Relaxed surfaces of Y2HfCu4Ge4 (Immm)

Miller indices refer to the conventional cell with roughly a = 4.2 Å, b = 6.5 Å, c = 13.7 Å. A slab's termination, or an adsorbate's site, needn't be the most stable one. Unless it was free, the lattice is the bulk crystal's, which may come from another functional.

A (011) slab (8 Cu, 8 Ge, 2 Hf and 4 Y atoms), relaxed in r2SCAN:
22
Lattice="4.1586 0 0 2.0793 7.5446 0 0 0 25.5092" pbc="T T F"
Y 4.158 7.361 7.647
Ge 4.16 1.777 8.03
Cu 4.159 4.097 8.24
Ge 2.08 5.356 8.39
Hf 2.077 2.739 9.713
Cu 2.079 7.54 9.714
Cu 4.158 5.675 9.996
Ge 2.08 0.245 11.175
Ge 4.158 3.734 11.499
Cu 4.159 1.349 11.77
Y 2.079 5.818 12.067
Y 2.08 2.568 13.442
Cu 4.158 7.037 13.739
Ge 4.159 4.653 14.01
Ge 4.158 0.597 14.334
Cu 4.159 2.712 15.513
Cu 2.079 0.846 15.795
Hf 2.081 5.648 15.796
Ge 2.079 3.03 17.12
Cu 4.158 4.289 17.27
Ge 4.157 6.61 17.479
Y 4.159 1.025 17.862

A (011) slab with H added as an adsorbate (16 Cu, 16 Ge, 1 H, 4 Hf and 8 Y atoms), relaxed in r2SCAN with the first 22 atoms held:
45
Lattice="2.0793 7.5446 0 -8.3172 0 0 0 0 25.5092" pbc="T T F"
Y -4.159 7.361 6.397
Y 0 7.361 6.397
Ge -4.157 1.777 6.78
Ge 0.001 1.777 6.78
Cu -4.158 4.097 6.99
Cu 0.001 4.097 6.99
Ge -6.237 5.356 7.14
Ge -2.079 5.356 7.14
Hf -6.24 2.739 8.463
Hf -2.081 2.739 8.463
Cu -6.238 7.54 8.464
Cu -2.079 7.54 8.464
Cu -4.159 5.675 8.746
Cu -0.001 5.675 8.746
Ge -6.237 0.245 9.925
Ge -2.079 0.245 9.925
Ge -4.159 3.734 10.249
Ge 0 3.734 10.249
Cu -4.158 1.349 10.52
Cu 0 1.349 10.52
Y -6.238 5.818 10.817
Y -2.08 5.818 10.817
Y -6.234 2.556 12.16
Y -2.085 2.557 12.184
Cu 0.008 7.019 12.492
Cu -4.169 6.998 12.591
Ge 0.003 4.631 12.724
Ge -4.165 4.636 12.813
Ge -4.159 0.575 13.056
Ge -0.003 0.607 13.084
Cu -4.155 2.656 14.259
Cu -0.001 2.744 14.276
Cu -6.239 0.974 14.534
Hf -6.343 5.629 14.527
Hf -1.981 5.606 14.523
Cu -2.087 0.816 14.554
Ge -6.236 3.047 15.93
Ge -2.083 3.012 15.891
Cu -4.153 4.292 15.933
Ge -4.154 6.612 16.006
Cu -0.01 4.266 16.099
Ge -0.004 6.606 16.283
Y -4.167 1.029 16.619
Y 0.002 1.028 16.605
H -4.155 7.391 17.501

A (011) slab with H added as an adsorbate (16 Cu, 16 Ge, 1 H, 4 Hf and 8 Y atoms), relaxed in r2SCAN with the first 22 atoms held:
45
Lattice="2.0793 7.5446 0 -8.3172 0 0 0 0 25.5092" pbc="T T F"
Y -4.159 7.361 6.397
Y 0 7.361 6.397
Ge -4.157 1.777 6.78
Ge 0.001 1.777 6.78
Cu -4.158 4.097 6.99
Cu 0.001 4.097 6.99
Ge -6.237 5.356 7.14
Ge -2.079 5.356 7.14
Hf -6.24 2.739 8.463
Hf -2.081 2.739 8.463
Cu -6.238 7.54 8.464
Cu -2.079 7.54 8.464
Cu -4.159 5.675 8.746
Cu -0.001 5.675 8.746
Ge -6.237 0.245 9.925
Ge -2.079 0.245 9.925
Ge -4.159 3.734 10.249
Ge 0 3.734 10.249
Cu -4.158 1.349 10.52
Cu 0 1.349 10.52
Y -6.238 5.818 10.817
Y -2.08 5.818 10.817
Y -6.238 2.523 12.15
Y -2.08 2.513 12.162
Cu 0.001 6.983 12.56
Ge -0.003 4.586 12.703
Ge -4.168 4.532 12.779
Ge -4.172 0.545 13.059
Ge 0.006 0.592 13.067
Cu -4.164 6.832 13.05
Cu -4.084 2.615 14.298
Cu -0.059 2.736 14.323
Hf -1.943 5.483 14.524
Hf -6.405 5.578 14.51
Cu -2.07 0.832 14.594
Cu -6.261 1.116 14.574
Ge -4.155 6.548 15.757
Ge -6.246 3.12 15.862
Ge -2.08 2.938 15.991
Cu -4.128 4.234 16.026
Cu -0.038 4.244 16.211
Ge -0.018 6.608 16.271
Y -4.333 0.972 16.757
Y 0.16 0.973 16.765
H -6.242 0.836 17.911

A (011) slab with CH3 added as an adsorbate (1 C, 16 Cu, 16 Ge, 3 H, 4 Hf and 8 Y atoms), relaxed in r2SCAN with the first 22 atoms held:
48
Lattice="2.0793 7.5446 0 -8.3172 0 0 0 0 25.5092" pbc="T T F"
Y -4.159 7.361 6.397
Y 0 7.361 6.397
Ge -4.157 1.777 6.78
Ge 0.001 1.777 6.78
Cu -4.158 4.097 6.99
Cu 0.001 4.097 6.99
Ge -6.237 5.356 7.14
Ge -2.079 5.356 7.14
Hf -6.24 2.739 8.463
Hf -2.081 2.739 8.463
Cu -6.238 7.54 8.464
Cu -2.079 7.54 8.464
Cu -4.159 5.675 8.746
Cu -0.001 5.675 8.746
Ge -6.237 0.245 9.925
Ge -2.079 0.245 9.925
Ge -4.159 3.734 10.249
Ge 0 3.734 10.249
Cu -4.158 1.349 10.52
Cu 0 1.349 10.52
Y -6.238 5.818 10.817
Y -2.08 5.818 10.817
Y -6.241 2.56 12.187
Y -2.077 2.555 12.17
Cu -4.145 7.027 12.479
Cu -0.016 7.007 12.574
Ge -4.154 4.641 12.722
Ge -0.008 4.638 12.81
Ge -4.16 0.612 13.099
Ge -0.002 0.565 13.052
Cu -0.005 2.639 14.234
Cu -4.15 2.761 14.267
Cu -6.251 0.808 14.548
Hf -6.145 5.627 14.524
Hf -2.179 5.642 14.531
Cu -2.079 0.949 14.563
Ge -6.243 3.03 15.871
Ge -2.076 3.061 15.933
Cu 0.003 4.307 15.852
Cu -4.169 4.279 16.088
Ge 0.004 6.62 16.078
Ge -4.167 6.612 16.298
Y -4.183 1.052 16.572
Y 0.014 1.054 16.593
C 0.012 7.071 18.113
H -2.883 0.13 18.547
H 0.935 7.501 18.542
H -0.073 6.088 18.574

A (011) slab with CH3 added as an adsorbate (1 C, 16 Cu, 16 Ge, 3 H, 4 Hf and 8 Y atoms), relaxed in r2SCAN with the first 22 atoms held:
48
Lattice="2.0793 7.5446 0 -8.3172 0 0 0 0 25.5092" pbc="T T F"
Y -4.159 7.361 6.397
Y 0 7.361 6.397
Ge -4.157 1.777 6.78
Ge 0.001 1.777 6.78
Cu -4.158 4.097 6.99
Cu 0.001 4.097 6.99
Ge -6.237 5.356 7.14
Ge -2.079 5.356 7.14
Hf -6.24 2.739 8.463
Hf -2.081 2.739 8.463
Cu -6.238 7.54 8.464
Cu -2.079 7.54 8.464
Cu -4.159 5.675 8.746
Cu -0.001 5.675 8.746
Ge -6.237 0.245 9.925
Ge -2.079 0.245 9.925
Ge -4.159 3.734 10.249
Ge 0 3.734 10.249
Cu -4.158 1.349 10.52
Cu 0 1.349 10.52
Y -6.238 5.818 10.817
Y -2.08 5.818 10.817
Y -6.238 2.509 12.163
Y -2.079 2.525 12.154
Cu -4.158 6.983 12.569
Ge -4.164 4.585 12.699
Ge -0.004 4.531 12.775
Ge -0.014 0.545 13.062
Ge -4.152 0.594 13.065
Cu -0.006 6.825 13.065
Cu 0.081 2.615 14.301
Cu -4.225 2.74 14.33
Hf -6.089 5.48 14.525
Hf -2.263 5.58 14.512
Cu -6.223 0.83 14.61
Cu -2.107 1.123 14.57
Ge 0.003 6.537 15.715
Ge -2.088 3.135 15.847
Ge -6.238 2.93 16.004
Cu 0.038 4.231 16.039
Cu -4.201 4.247 16.227
Ge -4.18 6.619 16.293
Y -3.954 0.981 16.807
Y -0.218 0.976 16.78
C -2.183 0.801 18.589
H -0.612 7.422 18.915
H -2.738 1.652 19.024
H -1.271 0.789 19.211

A (011) slab (8 Cu, 8 Ge, 2 Hf and 4 Y atoms), relaxed in RPBE:
22
Lattice="4.2202 0 0 2.1101 7.6684 0 0 0 25.7035" pbc="T T F"
Y 4.22 7.505 7.686
Ge 4.222 1.813 8.035
Cu 4.221 4.175 8.245
Ge 2.111 5.464 8.393
Cu 4.22 0.012 9.763
Hf 2.11 2.793 9.759
Cu 4.22 5.782 10.048
Ge 2.111 0.264 11.255
Ge 4.22 3.812 11.571
Cu 4.221 1.393 11.862
Y 2.11 5.92 12.154
Y 2.11 2.642 13.549
Cu 4.22 7.168 13.842
Ge 4.22 4.75 14.132
Ge 4.22 0.629 14.449
Cu 4.221 2.78 15.656
Cu 2.11 0.881 15.941
Hf 2.11 5.769 15.944
Ge 2.109 3.098 17.31
Cu 4.22 4.387 17.459
Ge 4.219 6.748 17.668
Y 4.22 1.056 18.017

A (011) slab with N added as an adsorbate (16 Cu, 16 Ge, 4 Hf, 1 N and 8 Y atoms), relaxed in RPBE with the first 30 atoms held:
45
Lattice="2.1101 7.6684 0 -8.4404 0 0 0 0 25.7035" pbc="T T F"
Y -4.22 7.505 6.436
Y 0 7.505 6.436
Ge -4.219 1.813 6.785
Ge 0.001 1.813 6.785
Cu -4.22 4.175 6.995
Cu 0.001 4.175 6.995
Ge -6.33 5.464 7.143
Ge -2.109 5.464 7.143
Cu -4.22 0.012 8.513
Cu 0 0.012 8.513
Hf -6.331 2.793 8.509
Hf -2.11 2.793 8.509
Cu -4.221 5.782 8.798
Cu 0 5.782 8.798
Ge -6.33 0.264 10.005
Ge -2.109 0.264 10.005
Ge -4.22 3.812 10.321
Ge 0 3.812 10.321
Cu -4.22 1.393 10.612
Cu 0 1.393 10.612
Y -6.331 5.92 10.904
Y -2.11 5.92 10.904
Y -6.33 2.642 12.299
Y -2.11 2.642 12.299
Cu -4.221 7.168 12.592
Cu 0 7.168 12.592
Ge -4.22 4.75 12.882
Ge 0 4.75 12.882
Ge -4.221 0.629 13.199
Ge -0.001 0.629 13.199
Cu 0.077 2.739 14.423
Cu -4.301 2.784 14.459
Cu -2.113 0.891 14.64
Cu -6.327 0.871 14.746
Hf -6.246 5.748 14.679
Hf -2.195 5.781 14.66
Ge -2.116 3.161 15.848
Ge -6.319 3.058 16.111
Cu 0.018 4.299 16.252
Cu -4.228 4.372 16.333
Ge 0.007 6.645 16.256
Ge -4.22 6.751 16.439
Y -3.994 1.007 17.006
Y -0.218 1.006 16.992
N -2.107 0.203 17.745

A (011) slab with N added as an adsorbate (16 Cu, 16 Ge, 4 Hf, 1 N and 8 Y atoms), relaxed in RPBE with the first 30 atoms held:
45
Lattice="2.1101 7.6684 0 -8.4404 0 0 0 0 25.7035" pbc="T T F"
Y -4.22 7.505 6.436
Y 0 7.505 6.436
Ge -4.219 1.813 6.785
Ge 0.001 1.813 6.785
Cu -4.22 4.175 6.995
Cu 0.001 4.175 6.995
Ge -6.33 5.464 7.143
Ge -2.109 5.464 7.143
Cu -4.22 0.012 8.513
Cu 0 0.012 8.513
Hf -6.331 2.793 8.509
Hf -2.11 2.793 8.509
Cu -4.221 5.782 8.798
Cu 0 5.782 8.798
Ge -6.33 0.264 10.005
Ge -2.109 0.264 10.005
Ge -4.22 3.812 10.321
Ge 0 3.812 10.321
Cu -4.22 1.393 10.612
Cu 0 1.393 10.612
Y -6.331 5.92 10.904
Y -2.11 5.92 10.904
Y -6.33 2.642 12.299
Y -2.11 2.642 12.299
Cu -4.221 7.168 12.592
Cu 0 7.168 12.592
Ge -4.22 4.75 12.882
Ge 0 4.75 12.882
Ge -4.221 0.629 13.199
Ge -0.001 0.629 13.199
Cu 0.013 2.745 14.415
Cu -4.224 2.802 14.414
Hf -2.138 5.807 14.643
Hf -6.314 5.777 14.703
Cu -2.18 0.825 14.756
Cu -6.26 0.866 14.762
Ge -6.317 3.143 16.039
Ge -2.116 3.122 15.991
Cu -0.042 4.448 16.118
Cu -4.177 4.422 16.233
N -6.309 6.895 16.374
Ge -0.069 6.745 16.676
Ge -4.146 6.754 16.673
Y -4.215 1.172 16.812
Y -0.006 1.261 16.95
